Relaxed crystal structures

LaCu3 (R-3m), relaxed in r2SCAN:
{"group": "R-3m", "cell": {"a": 5.273, "c": 25.23}, "sites": [["La", "3a", 0, 0, 0], ["La", "6c", 0, 0, 0.1466], ["Cu", "3b", 0, 0, 0.5], ["Cu", "6c", 0, 0, 0.3299], ["Cu", "18h", 0.494, 0.506, 0.0792]]}
